Relaxed surfaces of Cu11O3 (I-4m2)

Miller indices refer to the conventional cell with roughly a = 3.6 Å, c = 51.4 Å. A slab's termination, or an adsorbate's site, needn't be the most stable one. Unless it was free, the lattice is the bulk crystal's, which may come from another functional.

A (001) slab (22 Cu and 6 O atoms), relaxed in r2SCAN:
28
Lattice="3.6337 0 0 0 3.6337 0 0 0 37.1188" pbc="T T F"
O 0 0 7.029
Cu 1.817 0 7.292
Cu 0 1.817 7.409
Cu 1.817 1.817 9.381
O 1.817 0 9.896
Cu 0 0 10.382
O 0 0 12.377
Cu 1.817 0 13.273
Cu 0 1.817 13.279
Cu 0 0 15.086
Cu 1.817 1.817 15.053
Cu 1.817 0 16.812
Cu 0 1.817 16.812
Cu 0 0 18.559
Cu 1.817 1.817 18.559
Cu 1.817 0 20.307
Cu 0 1.817 20.307
Cu 0 0 22.033
Cu 1.817 1.817 22.066
Cu 1.817 0 23.84
Cu 0 1.817 23.845
O 0 0 24.742
Cu 0 0 26.737
O 0 1.817 27.223
Cu 1.817 1.817 27.738
Cu 1.817 0 29.71
Cu 0 1.817 29.827
O 0 0 30.09

A (001) slab with H added as an adsorbate (44 Cu, 1 H and 12 O atoms), relaxed in r2SCAN with the first 44 atoms held:
57
Lattice="3.6337 3.6337 0 -3.6337 3.6337 0 0 0 37.1188" pbc="T T F"
O 0 0 5.775
O 0 3.634 5.775
Cu -1.817 3.634 6.038
Cu 1.817 3.634 6.038
Cu 0 1.817 6.155
Cu 0 5.451 6.155
Cu -1.817 1.817 8.127
Cu 1.817 1.817 8.127
O -1.817 3.634 8.642
O 1.817 3.634 8.642
Cu 0 0 9.129
Cu 0 3.634 9.129
O 0 0 11.125
O 0 3.634 11.125
Cu 0 1.817 12.028
Cu -1.817 3.634 12.022
Cu 1.817 3.634 12.022
Cu 0 5.451 12.028
Cu 0 0 13.835
Cu -1.817 1.817 13.802
Cu 1.817 1.817 13.802
Cu 0 3.634 13.835
Cu 0 1.817 15.562
Cu -1.817 3.634 15.561
Cu 1.817 3.634 15.561
Cu 0 5.451 15.562
Cu 0 0 17.309
Cu -1.817 1.817 17.309
Cu 1.817 1.817 17.309
Cu 0 3.634 17.309
Cu 0 1.817 19.058
Cu -1.817 3.634 19.057
Cu 1.817 3.634 19.057
Cu 0 5.451 19.058
Cu 0 0 20.784
Cu -1.817 1.817 20.817
Cu 1.817 1.817 20.817
Cu 0 3.634 20.784
Cu 0 1.817 22.597
Cu -1.817 3.634 22.591
Cu 1.817 3.634 22.591
Cu 0 5.451 22.597
O 0 0 23.493
O 0 3.634 23.493
Cu -0.534 3.671 25.413
Cu -3.527 3.628 25.571
O -0.259 1.843 25.842
O -0.251 5.457 25.947
Cu 1.559 5.186 26.089
Cu 1.575 2.055 26.239
Cu -1.955 3.548 27.522
Cu -0.242 1.456 27.947
Cu 1.295 3.398 28.71
O -0.53 3.34 28.801
Cu -0.504 5.184 28.822
O 3.156 3.432 29.131
H 3.329 3.644 30.056

A (001) slab with H added as an adsorbate (44 Cu, 1 H and 12 O atoms), relaxed in r2SCAN with the first 44 atoms held:
57
Lattice="3.6337 3.6337 0 -3.6337 3.6337 0 0 0 37.1188" pbc="T T F"
O 0 0 5.775
O 0 3.634 5.775
Cu -1.817 3.634 6.038
Cu 1.817 3.634 6.038
Cu 0 1.817 6.155
Cu 0 5.451 6.155
Cu -1.817 1.817 8.127
Cu 1.817 1.817 8.127
O -1.817 3.634 8.642
O 1.817 3.634 8.642
Cu 0 0 9.129
Cu 0 3.634 9.129
O 0 0 11.125
O 0 3.634 11.125
Cu 0 1.817 12.028
Cu -1.817 3.634 12.022
Cu 1.817 3.634 12.022
Cu 0 5.451 12.028
Cu 0 0 13.835
Cu -1.817 1.817 13.802
Cu 1.817 1.817 13.802
Cu 0 3.634 13.835
Cu 0 1.817 15.562
Cu -1.817 3.634 15.561
Cu 1.817 3.634 15.561
Cu 0 5.451 15.562
Cu 0 0 17.309
Cu -1.817 1.817 17.309
Cu 1.817 1.817 17.309
Cu 0 3.634 17.309
Cu 0 1.817 19.058
Cu -1.817 3.634 19.057
Cu 1.817 3.634 19.057
Cu 0 5.451 19.058
Cu 0 0 20.784
Cu -1.817 1.817 20.817
Cu 1.817 1.817 20.817
Cu 0 3.634 20.784
Cu 0 1.817 22.597
Cu -1.817 3.634 22.591
Cu 1.817 3.634 22.591
Cu 0 5.451 22.597
O 0 0 23.493
O 0 3.634 23.493
Cu 0 0 25.502
Cu 0 3.634 25.502
O 0.016 1.817 25.973
O -0.016 5.451 25.973
Cu -1.817 1.817 26.399
Cu 1.817 1.817 26.538
H -1.817 1.817 28.249
Cu -1.817 3.634 28.496
Cu 1.817 3.633 28.496
Cu 0.014 1.817 28.596
Cu -0.014 5.451 28.596
O 0 0 28.943
O 0 3.634 28.943

A (001) slab with O added as an adsorbate (44 Cu and 13 O atoms), relaxed in r2SCAN with the first 44 atoms held:
57
Lattice="3.6337 3.6337 0 -3.6337 3.6337 0 0 0 37.1188" pbc="T T F"
O 0 0 5.775
O 0 3.634 5.775
Cu -1.817 3.634 6.038
Cu 1.817 3.634 6.038
Cu 0 1.817 6.155
Cu 0 5.451 6.155
Cu -1.817 1.817 8.127
Cu 1.817 1.817 8.127
O -1.817 3.634 8.642
O 1.817 3.634 8.642
Cu 0 0 9.129
Cu 0 3.634 9.129
O 0 0 11.125
O 0 3.634 11.125
Cu 0 1.817 12.028
Cu -1.817 3.634 12.022
Cu 1.817 3.634 12.022
Cu 0 5.451 12.028
Cu 0 0 13.835
Cu -1.817 1.817 13.802
Cu 1.817 1.817 13.802
Cu 0 3.634 13.835
Cu 0 1.817 15.562
Cu -1.817 3.634 15.561
Cu 1.817 3.634 15.561
Cu 0 5.451 15.562
Cu 0 0 17.309
Cu -1.817 1.817 17.309
Cu 1.817 1.817 17.309
Cu 0 3.634 17.309
Cu 0 1.817 19.058
Cu -1.817 3.634 19.057
Cu 1.817 3.634 19.057
Cu 0 5.451 19.058
Cu 0 0 20.784
Cu -1.817 1.817 20.817
Cu 1.817 1.817 20.817
Cu 0 3.634 20.784
Cu 0 1.817 22.597
Cu -1.817 3.634 22.591
Cu 1.817 3.634 22.591
Cu 0 5.451 22.597
O 0 0 23.493
O 0 3.634 23.493
O -0.708 5.413 25.225
Cu -0.51 3.621 25.388
Cu 3.385 3.55 25.479
O -0.569 1.819 25.892
Cu 1.258 1.856 25.854
Cu -1.987 2.309 26.959
O 0.111 6.874 27.369
Cu 2.233 2.564 28.142
O 0.756 2.208 29.184
Cu -2.922 3.929 29.17
Cu -1.061 2.189 29.402
Cu 0.68 4.087 29.412
O 0.833 5.838 29.883

A (001) slab with O added as an adsorbate (44 Cu and 13 O atoms), relaxed in r2SCAN with the first 44 atoms held:
57
Lattice="3.6337 3.6337 0 -3.6337 3.6337 0 0 0 37.1188" pbc="T T F"
O 0 0 5.775
O 0 3.634 5.775
Cu -1.817 3.634 6.038
Cu 1.817 3.634 6.038
Cu 0 1.817 6.155
Cu 0 5.451 6.155
Cu -1.817 1.817 8.127
Cu 1.817 1.817 8.127
O -1.817 3.634 8.642
O 1.817 3.634 8.642
Cu 0 0 9.129
Cu 0 3.634 9.129
O 0 0 11.125
O 0 3.634 11.125
Cu 0 1.817 12.028
Cu -1.817 3.634 12.022
Cu 1.817 3.634 12.022
Cu 0 5.451 12.028
Cu 0 0 13.835
Cu -1.817 1.817 13.802
Cu 1.817 1.817 13.802
Cu 0 3.634 13.835
Cu 0 1.817 15.562
Cu -1.817 3.634 15.561
Cu 1.817 3.634 15.561
Cu 0 5.451 15.562
Cu 0 0 17.309
Cu -1.817 1.817 17.309
Cu 1.817 1.817 17.309
Cu 0 3.634 17.309
Cu 0 1.817 19.058
Cu -1.817 3.634 19.057
Cu 1.817 3.634 19.057
Cu 0 5.451 19.058
Cu 0 0 20.784
Cu -1.817 1.817 20.817
Cu 1.817 1.817 20.817
Cu 0 3.634 20.784
Cu 0 1.817 22.597
Cu -1.817 3.634 22.591
Cu 1.817 3.634 22.591
Cu 0 5.451 22.597
O 0 0 23.493
O 0 3.634 23.493
Cu 0 0 25.488
Cu 0 3.634 25.474
O 0.032 1.809 25.945
O -0.032 5.458 25.945
Cu -1.817 1.817 26.131
Cu 1.817 1.817 26.701
O 0 3.634 28.279
Cu 1.844 3.541 28.616
Cu -1.844 3.726 28.616
Cu 0.118 1.811 28.703
Cu -0.118 5.456 28.703
O -1.817 1.817 28.938
O 0 0 29.168

A (001) slab (44 Cu and 12 O atoms), relaxed in r2SCAN with the first 44 atoms held:
56
Lattice="3.6337 3.6337 0 -3.6337 3.6337 0 0 0 37.1188" pbc="T T F"
O 0 0 5.775
O 0 3.634 5.775
Cu -1.817 3.634 6.038
Cu 1.817 3.634 6.038
Cu 0 1.817 6.155
Cu 0 5.451 6.155
Cu -1.817 1.817 8.127
Cu 1.817 1.817 8.127
O -1.817 3.634 8.642
O 1.817 3.634 8.642
Cu 0 0 9.129
Cu 0 3.634 9.129
O 0 0 11.125
O 0 3.634 11.125
Cu 0 1.817 12.028
Cu -1.817 3.634 12.022
Cu 1.817 3.634 12.022
Cu 0 5.451 12.028
Cu 0 0 13.835
Cu -1.817 1.817 13.802
Cu 1.817 1.817 13.802
Cu 0 3.634 13.835
Cu 0 1.817 15.562
Cu -1.817 3.634 15.561
Cu 1.817 3.634 15.561
Cu 0 5.451 15.562
Cu 0 0 17.309
Cu -1.817 1.817 17.309
Cu 1.817 1.817 17.309
Cu 0 3.634 17.309
Cu 0 1.817 19.058
Cu -1.817 3.634 19.057
Cu 1.817 3.634 19.057
Cu 0 5.451 19.058
Cu 0 0 20.784
Cu -1.817 1.817 20.817
Cu 1.817 1.817 20.817
Cu 0 3.634 20.784
Cu 0 1.817 22.597
Cu -1.817 3.634 22.591
Cu 1.817 3.634 22.591
Cu 0 5.451 22.597
O 0 0 23.493
O 0 3.634 23.493
Cu -0.017 3.637 25.487
Cu 3.617 3.637 25.487
O -0.02 1.82 25.978
O -0.019 5.454 25.978
Cu 1.798 1.82 26.491
Cu 1.798 5.454 26.495
Cu -1.839 3.639 28.465
Cu 1.795 3.637 28.465
Cu -0.023 1.821 28.581
Cu -0.021 5.455 28.581
O -0.022 3.638 28.844
O 3.612 3.638 28.847
